Relaxed structures: Pm-3m KNiF3(100) on F-43m ZnS(100)

1 cell of KNiF3(100) on 2 of ZnS(100), with [01-1] along [001]; the film is strained by −4.4% and −4.4% in the plane and +3.2% along its normal. The learned potential PET-MAD placed the film on the substrate, for up to three pairs of terminations. DFT then relaxed up to 6 Å on each side of the interface, with the rest of the substrate held and the rest of the film rigid, and the same atoms of each slab alone.

The interface (30 F, 10 K, 10 Ni, 14 S and 14 Zn atoms), relaxed in r2SCAN+rVV10:
78
Lattice="3.7975 3.7975 0 -3.7975 3.7975 0 0 0 51.2" pbc="T T F"
Zn 1.893 1.901 6.859
S -0.215 1.901 7.06
S 0.205 5.699 7.056
Zn -0.002 0.001 8.446
Zn -0.002 3.801 8.446
S -1.901 3.815 9.798
S 1.896 3.783 9.797
Zn -1.898 1.899 11.136
Zn 1.899 1.901 11.158
S 0 1.899 12.48
S 0 5.696 12.48
Zn 0 0 13.823
Zn 0 3.797 13.823
S -1.899 3.798 15.165
S 1.899 3.797 15.165
Zn -1.899 1.899 16.508
Zn 1.899 1.899 16.508
S 0 1.899 17.851
S 0 5.696 17.851
Zn -3.794 3.797 19.216
Zn 0.002 3.797 19.197
S -1.881 3.797 20.562
S 1.887 3.797 20.561
Zn -1.89 1.896 21.932
Zn -1.89 5.697 21.932
S 0.009 1.679 23.298
S 0.009 5.913 23.298
Zn -0.007 3.796 23.746
F -0.403 3.795 25.728
Ni -0.041 1.836 25.869
F 1.848 2.245 25.895
F 1.848 5.346 25.894
Ni -0.041 5.755 25.869
F -3.496 3.795 26.103
F -0.02 1.961 27.933
F -0.02 5.63 27.933
K -1.894 3.796 28.012
K 1.914 3.795 27.981
Ni -0.006 1.9 29.994
F -1.905 1.975 30.01
F 0.078 3.795 30.04
F 3.717 3.795 29.978
F -1.905 5.615 30.01
Ni -0.006 5.691 29.994
F -0.003 1.897 32.045
K -1.902 3.795 32.045
K 1.896 3.795 32.045
F -0.003 5.694 32.045
Ni -0.003 1.897 34.096
F 1.896 1.897 34.096
F -0.003 3.795 34.096
F 3.794 3.795 34.096
Ni -0.003 5.694 34.096
F 1.896 5.694 34.096
F -0.003 1.897 36.146
K -1.902 3.795 36.146
K 1.896 3.795 36.146
F -0.003 5.694 36.146
Ni -0.003 1.897 38.197
F 1.896 1.897 38.197
F -0.003 3.795 38.197
F 3.794 3.795 38.197
Ni -0.003 5.694 38.197
F 1.896 5.694 38.197
F -0.005 1.896 40.229
K -1.903 3.794 40.228
K 1.894 3.794 40.225
F -0.005 5.693 40.228
Ni -0.005 1.897 42.27
F 1.894 1.896 42.262
F -0.007 3.795 42.261
F 3.792 3.795 42.26
Ni -0.004 5.694 42.269
F 1.895 5.693 42.261
F -0.006 1.896 44.299
K -1.9 3.796 44.261
K 1.895 3.794 44.259
F -0.005 5.694 44.298

The strained slab of Pm-3m KNiF3(100) alone (30 F, 10 K and 10 Ni atoms), relaxed in r2SCAN+rVV10:
50
Lattice="3.7975 3.7975 0 -3.7975 3.7975 0 0 0 32" pbc="T T F"
F 1.885 1.898 6.799
F -0.016 3.797 6.797
F 3.781 3.797 6.797
F 1.885 5.695 6.799
Ni -0.014 1.898 6.895
Ni -0.014 5.696 6.895
K -1.912 3.796 8.834
K 1.885 3.796 8.834
F -0.014 1.897 8.892
F -0.014 5.695 8.892
Ni -0.013 1.897 10.923
F 1.886 1.897 10.913
F -0.014 3.796 10.914
F 3.784 3.796 10.914
Ni -0.013 5.695 10.923
F 1.886 5.695 10.913
F -0.012 1.896 12.952
K -1.911 3.795 12.952
K 1.886 3.795 12.952
F -0.012 5.694 12.952
Ni -0.012 1.896 15.002
F 1.886 1.896 15.002
F -0.012 3.795 15.002
F 3.785 3.795 15.002
Ni -0.012 5.694 15.002
F 1.886 5.694 15.002
F -0.012 1.896 17.053
K -1.911 3.795 17.053
K 1.886 3.795 17.053
F -0.012 5.694 17.053
Ni -0.012 1.896 19.103
F 1.886 1.896 19.103
F -0.012 3.795 19.103
F 3.785 3.795 19.103
Ni -0.012 5.694 19.103
F 1.886 5.694 19.103
F -0.014 1.896 21.136
K -1.913 3.793 21.134
K 1.885 3.794 21.132
F -0.014 5.693 21.135
Ni -0.014 1.896 23.176
F 1.885 1.895 23.168
F -0.016 3.795 23.167
F 3.783 3.795 23.166
Ni -0.013 5.694 23.176
F 1.885 5.693 23.168
F -0.015 1.895 25.206
K -1.909 3.796 25.168
K 1.886 3.794 25.166
F -0.015 5.693 25.205

The interface (30 F, 10 K, 10 Ni, 14 S and 14 Zn atoms), relaxed in r2SCAN+rVV10:
78
Lattice="3.7975 3.7975 0 -3.7975 3.7975 0 0 0 51.2" pbc="T T F"
Zn 1.893 1.901 6.788
S -0.215 1.901 6.988
S 0.205 5.699 6.984
Zn -0.002 0.001 8.375
Zn -0.002 3.801 8.374
S -1.901 3.815 9.727
S 1.896 3.783 9.725
Zn -1.898 1.899 11.065
Zn 1.899 1.901 11.086
S 0 1.899 12.408
S 0 5.696 12.408
Zn 0 0 13.751
Zn 0 3.797 13.751
S -1.899 3.798 15.094
S 1.899 3.797 15.094
Zn -1.899 1.899 16.436
Zn 1.899 1.899 16.436
S 0 1.899 17.779
S 0 5.696 17.779
Zn -0.003 3.797 19.113
Zn 3.796 3.797 19.124
S -1.893 3.794 20.457
S 1.887 3.794 20.454
Zn 1.892 1.897 21.799
Zn 1.891 5.69 21.799
S -0.006 1.708 23.181
S -0.007 5.875 23.182
Zn -0.021 3.791 23.761
F -0.052 3.787 25.849
K 1.844 1.881 26.011
K 1.847 5.687 26.011
F 3.735 3.783 26.069
F -0.013 1.896 28.029
F -1.947 3.738 28.023
Ni -0.058 3.784 28.038
F 1.829 3.83 28.028
Ni 3.738 3.784 28.023
F -0.105 5.672 28.034
K 1.838 1.885 30.079
F -0.061 3.783 30.072
F 3.738 3.784 30.077
K 1.838 5.682 30.078
F -0.061 1.885 32.12
F -1.96 3.783 32.12
Ni -0.061 3.783 32.12
F 1.838 3.783 32.12
Ni 3.736 3.783 32.12
F -0.061 5.682 32.12
K 1.838 1.885 34.17
F -0.061 3.783 34.17
F 3.736 3.783 34.17
K 1.838 5.682 34.17
F -0.061 1.885 36.221
F -1.96 3.783 36.221
Ni -0.061 3.783 36.221
F 1.838 3.783 36.221
Ni 3.736 3.783 36.221
F -0.061 5.682 36.221
K 1.838 1.885 38.271
F -0.061 3.783 38.271
F 3.736 3.783 38.271
K 1.838 5.682 38.271
F -0.058 1.885 40.309
F -1.96 3.779 40.31
Ni -0.062 3.785 40.297
F 1.838 3.789 40.31
Ni 3.737 3.784 40.297
F -0.068 5.683 40.308
F -0.062 3.784 42.324
F 3.733 3.783 42.325
K 1.838 1.884 42.378
K 1.838 5.685 42.377
Ni -0.063 3.785 44.3
Ni 3.735 3.785 44.3
F -0.056 1.886 44.431
F -1.961 3.777 44.428
F 1.835 3.791 44.429
F -0.075 5.684 44.432

The strained slab of Pm-3m KNiF3(100) alone (30 F, 10 K and 10 Ni atoms), relaxed in r2SCAN+rVV10:
50
Lattice="3.7975 3.7975 0 -3.7975 3.7975 0 0 0 32" pbc="T T F"
F -0.065 3.783 6.771
F 3.733 3.783 6.771
K 1.834 1.884 6.853
K 1.834 5.681 6.852
F -0.065 1.884 8.825
F -1.963 3.783 8.825
Ni -0.065 3.783 8.804
F 1.834 3.783 8.825
Ni 3.733 3.783 8.804
F -0.065 5.682 8.825
K 1.835 1.884 10.867
F -0.064 3.783 10.857
F 3.733 3.783 10.857
K 1.835 5.681 10.867
F -0.063 1.884 12.895
F -1.962 3.783 12.895
Ni -0.063 3.783 12.895
F 1.835 3.783 12.895
Ni 3.734 3.783 12.895
F -0.063 5.682 12.895
K 1.835 1.884 14.946
F -0.063 3.783 14.946
F 3.734 3.783 14.946
K 1.835 5.682 14.946
F -0.063 1.884 16.996
F -1.962 3.783 16.996
Ni -0.063 3.783 16.996
F 1.835 3.783 16.996
Ni 3.734 3.783 16.996
F -0.063 5.682 16.996
K 1.835 1.884 19.047
F -0.063 3.783 19.047
F 3.734 3.783 19.047
K 1.835 5.682 19.047
F -0.061 1.885 21.084
F -1.962 3.778 21.085
Ni -0.064 3.785 21.073
F 1.835 3.789 21.086
Ni 3.735 3.784 21.072
F -0.071 5.682 21.084
F -0.064 3.784 23.1
F 3.731 3.783 23.1
K 1.836 1.884 23.154
K 1.835 5.684 23.152
Ni -0.066 3.785 25.075
Ni 3.733 3.785 25.076
F -0.059 1.886 25.207
F -1.963 3.777 25.204
F 1.832 3.79 25.205
F -0.077 5.684 25.207

The interface (30 F, 10 K, 10 Ni, 14 S and 14 Zn atoms), relaxed in r2SCAN+rVV10:
78
Lattice="3.7975 3.7975 0 -3.7975 3.7975 0 0 0 53.76" pbc="T T F"
S -0.004 1.899 6.696
Zn -0.004 0.452 8.305
Zn -0.002 3.349 8.304
S -1.901 3.801 9.567
S 1.893 3.801 9.569
Zn -1.876 5.699 10.921
Zn 1.87 5.699 10.923
S -0.003 1.899 12.249
S -0.003 5.697 12.278
Zn 0 0 13.604
Zn 0 3.797 13.604
S -1.899 3.798 14.947
S 1.899 3.797 14.947
Zn -1.899 1.899 16.289
Zn 1.899 1.899 16.289
S 0 1.899 17.632
S 0 5.696 17.632
Zn 0 0 18.974
Zn 0 3.797 18.974
S -1.899 3.788 20.33
S 1.899 3.792 20.305
Zn 1.898 1.916 21.656
Zn 1.898 5.663 21.662
S 0.002 1.887 23.016
S -0.004 5.685 23.015
Zn -3.356 3.786 24.285
Zn -0.446 3.787 24.282
S -1.898 3.76 25.896
F -0.158 3.701 28.636
F 3.588 3.702 28.626
K 1.712 1.798 28.692
K 1.712 5.61 28.682
F -0.196 1.8 30.686
F -2.086 3.706 30.672
Ni -0.184 3.699 30.654
F 1.713 3.692 30.704
Ni 3.609 3.699 30.651
F -0.179 5.598 30.686
K 1.712 1.799 32.714
F -0.192 3.697 32.716
F 3.616 3.697 32.715
K 1.712 5.596 32.715
F -0.187 1.798 34.758
F -2.085 3.697 34.758
Ni -0.187 3.697 34.758
F 1.712 3.696 34.758
Ni 3.611 3.696 34.758
F -0.187 5.595 34.758
K 1.712 1.798 36.808
F -0.187 3.697 36.808
F 3.611 3.696 36.808
K 1.712 5.595 36.808
F -0.187 1.798 38.859
F -2.085 3.697 38.859
Ni -0.187 3.697 38.859
F 1.712 3.696 38.859
Ni 3.611 3.696 38.859
F -0.187 5.595 38.859
K 1.712 1.798 40.909
F -0.187 3.697 40.909
F 3.611 3.696 40.909
K 1.712 5.595 40.909
F -0.194 1.798 42.946
F -2.085 3.703 42.948
Ni -0.186 3.697 42.935
F 1.712 3.692 42.948
Ni 3.61 3.698 42.935
F -0.184 5.596 42.947
K 1.712 1.8 45.014
F -0.19 3.697 44.963
F 3.61 3.697 44.962
K 1.713 5.595 45.016
Ni -0.188 3.698 46.938
Ni 3.608 3.698 46.938
F -0.2 1.8 47.07
F -2.088 3.704 47.067
F 1.711 3.69 47.066
F -0.182 5.597 47.069
